Relaxed structures from a DFT study of Na on Ga's site at the threading mixed (a+c) dislocation in GaN (P63mc)

They can include metastable forms and reference structures, such as a clean host or a free molecule. Learned potentials proposed many of the starting structures, and made any amorphous part.

The defect in the perfect supercell (Ga335N336Na, charge -1, net moment 1 μB), relaxed in r2SCAN:
672
Lattice="17.5099 -19.2996 0 20.6935 19.2996 0 0 0 10.3674" pbc="T T T"
N 15.915 -14.695 1.943
N 19.106 -14.694 1.944
N 22.292 -14.7 1.944
N 11.138 -11.944 1.948
N 14.319 -11.938 1.948
N 17.51 -11.941 1.941
N 20.701 -11.937 1.948
N 23.882 -11.943 1.948
N 9.549 -9.189 1.949
N 12.731 -9.185 1.949
N 15.917 -9.186 1.948
N 19.103 -9.186 1.948
N 22.289 -9.184 1.949
N 25.472 -9.188 1.95
N 7.959 -6.434 1.949
N 11.141 -6.431 1.95
N 14.326 -6.431 1.949
N 17.51 -6.43 1.949
N 20.694 -6.43 1.95
N 30.243 -6.435 1.95
N 6.369 -3.678 1.948
N 9.552 -3.676 1.949
N 12.735 -3.675 1.95
N 28.651 -3.677 1.949
N 31.834 -3.679 1.948
N 1.597 -0.927 1.945
N 4.78 -0.921 1.942
N 7.962 -0.919 1.948
N 11.145 -0.919 1.95
N 27.058 -0.919 1.95
N 30.24 -0.92 1.948
N 33.422 -0.922 1.942
N 36.604 -0.928 1.944
N 3.193 1.837 1.945
N 6.378 1.841 1.949
N 9.557 1.839 1.949
N 28.646 1.839 1.949
N 31.824 1.84 1.948
N 35.01 1.836 1.943
N 7.964 4.598 1.948
N 11.146 4.596 1.95
N 27.057 4.595 1.95
N 30.239 4.597 1.948
N 33.421 4.599 1.943
N 9.554 7.354 1.95
N 28.649 7.353 1.949
N 17.509 10.105 1.95
N 20.693 10.105 1.95
N 23.876 10.106 1.95
N 27.06 10.107 1.95
N 15.915 12.86 1.949
N 19.101 12.86 1.948
N 22.285 12.86 1.948
N 25.47 12.861 1.949
N 17.506 15.611 1.948
N 20.693 15.615 1.944
N 23.88 15.613 1.948
N 23.879 -6.43 1.95
N 27.061 -6.432 1.95
N 15.918 -3.675 1.95
N 19.102 -3.675 1.95
N 22.285 -3.675 1.95
N 25.469 -3.675 1.95
N 14.327 -0.919 1.95
N 17.51 -0.919 1.951
N 20.693 -0.919 1.951
N 23.876 -0.919 1.95
N 12.738 1.838 1.95
N 15.919 1.838 1.951
N 19.101 1.838 1.951
N 22.283 1.838 1.951
N 25.465 1.838 1.95
N 14.328 4.595 1.951
N 17.51 4.594 1.951
N 20.693 4.594 1.951
N 23.875 4.594 1.95
N 19.101 7.35 1.95
N 22.284 7.35 1.95
N 12.736 7.351 1.95
N 15.918 7.35 1.951
N 25.467 7.351 1.95
N 11.144 10.109 1.95
N 14.326 10.106 1.95
N 17.511 -17.462 2.135
Ga 14.331 -15.626 2.572
Ga 17.51 -15.643 2.588
Ga 20.688 -15.624 2.573
Ga 12.734 -12.868 2.585
Ga 15.918 -12.867 2.578
Ga 19.102 -12.866 2.579
Ga 22.286 -12.866 2.585
Ga 11.142 -10.109 2.587
Ga 14.324 -10.107 2.587
Ga 17.51 -10.111 2.584
Ga 20.695 -10.106 2.587
Ga 23.878 -10.108 2.587
Ga 27.061 -10.109 2.588
Ga 9.55 -7.352 2.588
Ga 12.733 -7.351 2.588
Ga 15.918 -7.352 2.587
Ga 19.102 -7.352 2.587
Ga 25.47 -7.351 2.588
Ga 28.653 -7.352 2.588
Ga 22.286 -7.35 2.588
Ga 4.776 -4.598 2.588
Ga 7.958 -4.595 2.587
Ga 11.141 -4.594 2.588
Ga 14.326 -4.595 2.588
Ga 17.51 -4.595 2.589
Ga 20.694 -4.595 2.589
Ga 23.878 -4.594 2.589
Ga 27.061 -4.594 2.588
Ga 30.245 -4.595 2.587
Ga 3.183 -1.838 2.58
Ga 6.365 -1.837 2.585
Ga 9.55 -1.837 2.588
Ga 12.734 -1.838 2.589
Ga 15.918 -1.838 2.589
Ga 19.101 -1.838 2.589
Ga 22.285 -1.838 2.589
Ga 25.469 -1.837 2.589
Ga 28.653 -1.837 2.587
Ga 31.838 -1.837 2.584
Ga 35.02 -1.839 2.579
Ga 1.574 0.929 2.591
Ga 4.775 0.92 2.58
Ga 7.961 0.92 2.588
Ga 11.144 0.919 2.589
Ga 14.327 0.919 2.589
Ga 17.51 0.919 2.59
Ga 20.693 0.919 2.59
Ga 23.876 0.919 2.589
Ga 27.059 0.919 2.589
Ga 30.242 0.919 2.587
Ga 33.428 0.92 2.579
Ga 36.629 0.929 2.588
Ga 6.366 3.678 2.586
Ga 9.551 3.677 2.588
Ga 12.735 3.676 2.589
Ga 15.918 3.676 2.59
Ga 19.102 3.676 2.59
Ga 22.285 3.676 2.589
Ga 25.468 3.676 2.589
Ga 28.652 3.676 2.587
Ga 31.837 3.677 2.585
Ga 7.959 6.434 2.587
Ga 11.143 6.433 2.589
Ga 14.326 6.433 2.589
Ga 17.51 6.432 2.589
Ga 20.693 6.433 2.589
Ga 23.877 6.433 2.589
Ga 27.06 6.433 2.588
Ga 30.244 6.433 2.587
Ga 12.734 9.189 2.589
Ga 15.918 9.189 2.589
Ga 19.101 9.189 2.589
Ga 22.285 9.189 2.588
Ga 25.468 9.19 2.588
Ga 28.652 9.19 2.588
Ga 14.325 11.945 2.589
Ga 17.51 11.946 2.588
Ga 20.693 11.946 2.587
Ga 23.877 11.946 2.587
Ga 27.061 11.946 2.588
Ga 15.917 14.702 2.588
Ga 19.102 14.704 2.585
Ga 22.283 14.704 2.585
Ga 20.692 17.467 2.573
N 14.32 -15.62 4.525
N 20.701 -15.619 4.526
N 12.731 -12.863 4.538
N 15.914 -12.853 4.532
N 19.106 -12.852 4.532
N 22.289 -12.862 4.538
N 11.141 -10.107 4.54
N 14.323 -10.102 4.54
N 17.51 -10.104 4.539
N 20.697 -10.101 4.54
N 23.879 -10.106 4.541
N 27.062 -10.108 4.542
N 9.55 -7.352 4.541
N 25.469 -7.351 4.542
N 28.652 -7.353 4.542
N 12.733 -7.348 4.541
N 15.918 -7.349 4.541
N 19.102 -7.348 4.541
N 22.287 -7.348 4.542
N 4.779 -4.601 4.54
N 7.96 -4.596 4.541
N 11.143 -4.594 4.541
N 14.326 -4.593 4.542
N 17.51 -4.593 4.542
N 20.694 -4.593 4.542
N 23.877 -4.593 4.542
N 27.06 -4.595 4.542
N 30.242 -4.597 4.541
N 3.192 -1.848 4.533
N 6.371 -1.84 4.539
N 9.553 -1.838 4.541
N 12.736 -1.837 4.542
N 15.919 -1.837 4.542
N 19.102 -1.837 4.543
N 22.284 -1.837 4.543
N 25.467 -1.837 4.542
N 28.649 -1.839 4.541
N 31.832 -1.841 4.539
N 35.01 -1.849 4.532
N 4.789 0.917 4.533
N 7.966 0.919 4.54
N 11.147 0.919 4.542
N 14.328 0.919 4.542
N 17.51 0.919 4.543
N 20.693 0.919 4.543
N 23.875 0.919 4.542
N 27.056 0.919 4.542
N 30.237 0.918 4.54
N 33.414 0.916 4.532
N 6.372 3.678 4.539
N 9.554 3.677 4.541
N 12.736 3.676 4.542
N 15.919 3.675 4.543
N 19.101 3.675 4.543
N 22.284 3.675 4.543
N 25.467 3.676 4.542
N 28.649 3.676 4.541
N 31.831 3.677 4.538
N 7.962 6.435 4.541
N 11.144 6.433 4.542
N 14.327 6.432 4.542
N 17.51 6.431 4.543
N 20.693 6.432 4.542
N 23.876 6.432 4.542
N 27.059 6.433 4.542
N 30.242 6.434 4.54
N 12.734 9.189 4.542
N 15.917 9.188 4.542
N 19.101 9.187 4.542
N 22.285 9.188 4.542
N 25.468 9.188 4.542
N 28.652 9.19 4.541
N 14.324 11.944 4.542
N 17.509 11.943 4.541
N 20.693 11.943 4.541
N 23.877 11.944 4.541
N 27.062 11.945 4.541
N 15.913 14.698 4.54
N 19.1 14.699 4.539
N 22.286 14.699 4.539
N 20.693 17.453 4.526
N 17.51 -15.597 4.562
N 1.615 0.906 4.564
N 36.588 0.905 4.562
Ga 17.509 -17.461 5.148
Ga 15.913 -14.698 5.168
Ga 19.107 -14.698 5.168
Ga 22.283 -14.705 5.175
Ga 11.143 -11.948 5.178
Ga 14.326 -11.945 5.176
Ga 17.51 -11.949 5.176
Ga 20.694 -11.945 5.176
Ga 23.877 -11.947 5.179
Ga 9.551 -9.19 5.179
Ga 12.733 -9.189 5.179
Ga 15.918 -9.191 5.178
Ga 19.101 -9.19 5.178
Ga 22.286 -9.188 5.179
Ga 25.469 -9.19 5.18
Ga 7.958 -6.433 5.18
Ga 11.142 -6.432 5.18
Ga 14.326 -6.433 5.18
Ga 17.51 -6.433 5.18
Ga 20.693 -6.433 5.18
Ga 23.878 -6.432 5.18
Ga 27.061 -6.433 5.18
Ga 30.244 -6.433 5.18
Ga 6.366 -3.675 5.178
Ga 9.55 -3.675 5.179
Ga 12.734 -3.676 5.18
Ga 15.918 -3.676 5.181
Ga 19.101 -3.676 5.181
Ga 22.285 -3.676 5.181
Ga 25.469 -3.675 5.181
Ga 28.653 -3.676 5.18
Ga 31.836 -3.676 5.178
Ga 1.593 -0.927 5.169
Ga 4.773 -0.918 5.176
Ga 7.958 -0.919 5.178
Ga 11.142 -0.919 5.18
Ga 14.326 -0.919 5.181
Ga 17.51 -0.919 5.181
Ga 20.693 -0.919 5.181
Ga 23.877 -0.919 5.181
Ga 27.061 -0.919 5.18
Ga 30.245 -0.919 5.178
Ga 33.43 -0.918 5.176
Ga 36.608 -0.927 5.169
Ga 3.191 1.841 5.169
Ga 6.369 1.838 5.176
Ga 9.552 1.838 5.179
Ga 12.735 1.838 5.181
Ga 15.918 1.838 5.181
Ga 19.102 1.838 5.181
Ga 22.285 1.838 5.181
Ga 25.468 1.838 5.181
Ga 28.651 1.838 5.179
Ga 31.835 1.837 5.176
Ga 35.012 1.84 5.168
Ga 7.959 4.595 5.179
Ga 11.143 4.595 5.18
Ga 14.326 4.595 5.181
Ga 17.51 4.595 5.181
Ga 20.693 4.595 5.181
Ga 23.877 4.595 5.181
Ga 27.061 4.595 5.18
Ga 30.245 4.595 5.178
Ga 33.431 4.594 5.175
Ga 9.551 7.352 5.18
Ga 12.734 7.352 5.181
Ga 15.918 7.351 5.181
Ga 19.101 7.352 5.181
Ga 22.285 7.352 5.181
Ga 25.469 7.352 5.18
Ga 28.653 7.352 5.18
Ga 11.143 10.109 5.18
Ga 14.326 10.108 5.181
Ga 17.51 10.109 5.18
Ga 20.693 10.109 5.18
Ga 23.877 10.109 5.18
Ga 27.061 10.108 5.18
Ga 15.917 12.864 5.179
Ga 19.101 12.866 5.179
Ga 22.285 12.866 5.179
Ga 25.469 12.865 5.179
Ga 17.508 15.622 5.176
Ga 20.693 15.626 5.175
Ga 23.878 15.622 5.176
N 17.509 -17.461 7.134
N 15.896 -14.69 7.11
N 19.125 -14.689 7.11
N 22.295 -14.699 7.129
N 11.138 -11.944 7.131
N 14.32 -11.939 7.128
N 17.51 -11.945 7.13
N 20.7 -11.938 7.128
N 23.882 -11.943 7.132
N 9.548 -9.189 7.133
N 12.731 -9.185 7.132
N 15.917 -9.187 7.131
N 19.103 -9.186 7.132
N 22.29 -9.184 7.132
N 25.472 -9.188 7.133
N 7.959 -6.433 7.133
N 11.141 -6.431 7.133
N 14.326 -6.431 7.133
N 17.51 -6.431 7.133
N 20.694 -6.43 7.133
N 23.879 -6.43 7.133
N 27.061 -6.432 7.133
N 30.244 -6.435 7.133
N 6.368 -3.678 7.132
N 9.551 -3.676 7.133
N 12.735 -3.675 7.133
N 15.918 -3.675 7.134
N 19.102 -3.675 7.134
N 22.285 -3.675 7.134
N 25.469 -3.675 7.134
N 28.651 -3.676 7.133
N 31.834 -3.678 7.132
N 1.592 -0.945 7.112
N 4.776 -0.919 7.131
N 7.961 -0.919 7.132
N 11.145 -0.919 7.133
N 14.327 -0.919 7.134
N 17.51 -0.919 7.134
N 20.693 -0.919 7.134
N 23.876 -0.919 7.134
N 27.059 -0.919 7.133
N 30.241 -0.92 7.132
N 33.426 -0.92 7.13
N 36.61 -0.946 7.11
N 6.377 1.84 7.129
N 9.557 1.839 7.132
N 12.738 1.838 7.134
N 15.919 1.838 7.134
N 19.101 1.838 7.135
N 22.284 1.838 7.134
N 25.465 1.838 7.134
N 28.646 1.839 7.132
N 31.826 1.839 7.128
N 3.206 1.851 7.112
N 34.997 1.85 7.11
N 7.965 4.598 7.132
N 11.146 4.596 7.133
N 14.328 4.594 7.134
N 17.51 4.594 7.135
N 20.693 4.594 7.134
N 23.875 4.594 7.134
N 27.057 4.595 7.133
N 30.238 4.597 7.131
N 33.419 4.6 7.128
N 19.101 7.35 7.134
N 22.284 7.35 7.134
N 9.554 7.354 7.133
N 12.736 7.351 7.134
N 15.918 7.35 7.134
N 25.467 7.351 7.133
N 28.649 7.353 7.133
N 11.144 10.11 7.134
N 14.326 10.106 7.133
N 17.509 10.105 7.133
N 20.693 10.105 7.133
N 23.876 10.106 7.133
N 27.06 10.107 7.133
N 15.916 12.86 7.132
N 19.1 12.859 7.132
N 22.285 12.86 7.132
N 25.47 12.861 7.132
N 17.505 15.613 7.128
N 20.693 15.613 7.129
N 23.88 15.614 7.129
Ga 17.51 -15.598 7.746
Ga 1.61 0.909 7.739
Ga 36.59 0.907 7.747
Ga 14.326 -15.623 7.767
Ga 20.694 -15.622 7.766
Ga 12.734 -12.866 7.768
Ga 15.914 -12.868 7.772
Ga 19.106 -12.867 7.772
Ga 22.286 -12.864 7.768
Ga 11.142 -10.109 7.771
Ga 14.324 -10.108 7.769
Ga 17.51 -10.112 7.769
Ga 20.695 -10.107 7.77
Ga 23.878 -10.108 7.771
Ga 27.061 -10.109 7.772
Ga 9.55 -7.352 7.771
Ga 12.733 -7.351 7.771
Ga 15.918 -7.353 7.771
Ga 19.101 -7.353 7.771
Ga 22.286 -7.35 7.772
Ga 25.47 -7.351 7.772
Ga 28.653 -7.352 7.772
Ga 4.775 -4.598 7.77
Ga 7.958 -4.594 7.771
Ga 11.141 -4.594 7.772
Ga 14.326 -4.595 7.772
Ga 17.51 -4.595 7.772
Ga 20.694 -4.595 7.772
Ga 23.878 -4.594 7.772
Ga 27.061 -4.594 7.772
Ga 30.245 -4.595 7.771
Ga 3.18 -1.841 7.772
Ga 6.364 -1.836 7.769
Ga 9.549 -1.837 7.771
Ga 12.734 -1.838 7.772
Ga 15.918 -1.838 7.773
Ga 19.101 -1.838 7.773
Ga 22.285 -1.838 7.773
Ga 25.469 -1.837 7.772
Ga 28.654 -1.837 7.771
Ga 31.839 -1.836 7.769
Ga 35.022 -1.841 7.773
Ga 4.776 0.923 7.772
Ga 7.961 0.92 7.77
Ga 11.144 0.919 7.772
Ga 14.327 0.919 7.773
Ga 17.51 0.919 7.773
Ga 20.693 0.919 7.773
Ga 23.876 0.919 7.773
Ga 27.059 0.919 7.772
Ga 30.242 0.92 7.77
Ga 33.427 0.923 7.773
Ga 6.368 3.677 7.768
Ga 9.552 3.676 7.771
Ga 12.735 3.676 7.772
Ga 15.918 3.676 7.773
Ga 19.101 3.676 7.773
Ga 22.285 3.676 7.773
Ga 25.468 3.676 7.772
Ga 28.652 3.676 7.771
Ga 31.835 3.676 7.768
Ga 7.96 6.434 7.771
Ga 11.143 6.433 7.772
Ga 14.326 6.433 7.773
Ga 17.51 6.432 7.773
Ga 20.693 6.432 7.773
Ga 23.877 6.433 7.772
Ga 27.06 6.433 7.772
Ga 30.244 6.433 7.77
Ga 12.734 9.189 7.772
Ga 15.918 9.189 7.772
Ga 19.101 9.189 7.772
Ga 22.285 9.189 7.772
Ga 25.469 9.189 7.772
Ga 28.652 9.19 7.771
Ga 14.325 11.945 7.772
Ga 17.509 11.946 7.771
Ga 20.693 11.946 7.771
Ga 23.877 11.946 7.771
Ga 27.061 11.946 7.771
Ga 15.917 14.702 7.77
Ga 19.101 14.703 7.768
Ga 22.285 14.703 7.768
Ga 20.692 17.461 7.767
N 17.512 -15.359 9.621
N 1.827 0.784 9.618
N 36.384 0.786 9.621
N 14.318 -15.619 9.72
N 20.703 -15.617 9.721
N 12.726 -12.86 9.721
N 22.295 -12.858 9.722
N 15.894 -12.822 9.722
N 19.127 -12.819 9.722
N 11.139 -10.105 9.724
N 14.318 -10.091 9.722
N 17.51 -10.097 9.722
N 20.703 -10.09 9.722
N 23.881 -10.104 9.725
N 27.063 -10.108 9.725
N 9.551 -7.351 9.725
N 28.651 -7.353 9.725
N 12.732 -7.345 9.724
N 15.917 -7.346 9.724
N 19.103 -7.346 9.725
N 22.289 -7.343 9.725
N 25.47 -7.35 9.725
N 4.785 -4.611 9.723
N 7.962 -4.597 9.724
N 11.143 -4.593 9.725
N 14.327 -4.592 9.725
N 17.51 -4.592 9.726
N 20.694 -4.592 9.726
N 23.877 -4.592 9.726
N 27.059 -4.595 9.725
N 30.24 -4.599 9.725
N 3.209 -1.879 9.722
N 34.992 -1.884 9.722
N 6.376 -1.843 9.722
N 9.555 -1.838 9.725
N 12.737 -1.837 9.726
N 15.919 -1.837 9.726
N 19.102 -1.837 9.726
N 22.284 -1.837 9.726
N 25.466 -1.837 9.726
N 28.647 -1.84 9.725
N 31.826 -1.844 9.722
N 4.824 0.918 9.722
N 7.978 0.918 9.723
N 11.151 0.919 9.725
N 14.33 0.919 9.726
N 17.511 0.919 9.726
N 20.692 0.919 9.726
N 23.873 0.919 9.726
N 27.052 0.919 9.725
N 30.224 0.918 9.722
N 33.377 0.917 9.722
N 6.378 3.681 9.722
N 9.557 3.677 9.725
N 12.737 3.676 9.726
N 15.919 3.675 9.726
N 19.101 3.675 9.726
N 22.284 3.675 9.726
N 25.465 3.676 9.726
N 28.646 3.677 9.725
N 31.826 3.68 9.722
N 7.965 6.437 9.724
N 11.145 6.433 9.725
N 14.327 6.432 9.726
N 17.51 6.431 9.726
N 20.693 6.431 9.726
N 23.875 6.432 9.726
N 27.058 6.433 9.725
N 30.239 6.436 9.723
N 12.734 9.188 9.726
N 15.917 9.187 9.726
N 19.101 9.186 9.725
N 22.285 9.186 9.725
N 25.468 9.188 9.725
N 28.651 9.19 9.725
N 14.321 11.94 9.725
N 17.508 11.94 9.725
N 20.693 11.94 9.724
N 23.878 11.941 9.725
N 27.064 11.942 9.724
N 15.906 14.687 9.723
N 19.099 14.692 9.722
N 22.286 14.693 9.722
N 20.692 17.45 9.721
Na 17.511 -17.462 10.293
Ga 15.915 -14.682 10.354
Ga 19.105 -14.678 10.355
Ga 22.287 -14.702 10.358
Ga 11.139 -11.946 10.362
Ga 14.313 -11.931 10.363
Ga 17.51 -11.946 10.353
Ga 20.708 -11.929 10.363
Ga 23.881 -11.945 10.362
Ga 9.549 -9.19 10.363
Ga 12.729 -9.183 10.363
Ga 15.917 -9.188 10.361
Ga 19.103 -9.188 10.361
Ga 22.291 -9.182 10.363
Ga 25.471 -9.189 10.364
Ga 7.959 -6.434 10.363
Ga 11.141 -6.43 10.364
Ga 14.325 -6.432 10.363
Ga 17.51 -6.432 10.363
Ga 20.694 -6.431 10.364
Ga 23.879 -6.43 10.364
Ga 27.061 -6.432 10.364
Ga 30.244 -6.434 10.363
Ga 6.367 -3.677 10.362
Ga 9.55 -3.675 10.363
Ga 12.734 -3.676 10.364
Ga 15.918 -3.676 10.364
Ga 19.101 -3.676 10.364
Ga 22.285 -3.675 10.364
Ga 25.47 -3.675 10.364
Ga 28.652 -3.676 10.363
Ga 31.835 -3.678 10.361
Ga 1.607 -0.939 10.358
Ga 4.776 -0.919 10.355
Ga 7.96 -0.918 10.362
Ga 11.144 -0.919 10.364
Ga 14.327 -0.919 10.364
Ga 17.51 -0.919 10.365
Ga 20.693 -0.919 10.365
Ga 23.876 -0.919 10.365
Ga 27.06 -0.919 10.364
Ga 30.242 -0.919 10.361
Ga 33.427 -0.92 10.353
Ga 36.591 -0.934 10.355
Ga 3.209 1.835 10.358
Ga 6.388 1.843 10.364
Ga 9.559 1.839 10.364
Ga 12.738 1.838 10.364
Ga 15.919 1.838 10.365
Ga 19.102 1.838 10.365
Ga 22.284 1.838 10.365
Ga 25.465 1.838 10.364
Ga 28.644 1.839 10.363
Ga 31.815 1.842 10.363
Ga 34.999 1.829 10.355
Ga 7.962 4.598 10.362
Ga 11.144 4.596 10.364
Ga 14.327 4.595 10.365
Ga 17.51 4.594 10.365
Ga 20.693 4.594 10.365
Ga 23.876 4.595 10.365
Ga 27.059 4.596 10.364
Ga 30.242 4.597 10.362
Ga 33.427 4.596 10.358
Ga 9.553 7.353 10.364
Ga 12.735 7.351 10.364
Ga 15.918 7.351 10.365
Ga 19.101 7.351 10.365
Ga 22.285 7.351 10.364
Ga 25.468 7.351 10.364
Ga 28.651 7.352 10.363
Ga 11.143 10.109 10.364
Ga 14.325 10.106 10.364
Ga 17.51 10.107 10.364
Ga 20.693 10.107 10.364
Ga 23.877 10.107 10.364
Ga 27.061 10.107 10.364
Ga 15.914 12.858 10.363
Ga 19.102 12.862 10.362
Ga 22.284 12.862 10.362
Ga 25.472 12.859 10.363
Ga 17.501 15.602 10.363
Ga 20.692 15.621 10.358
Ga 23.883 15.603 10.364
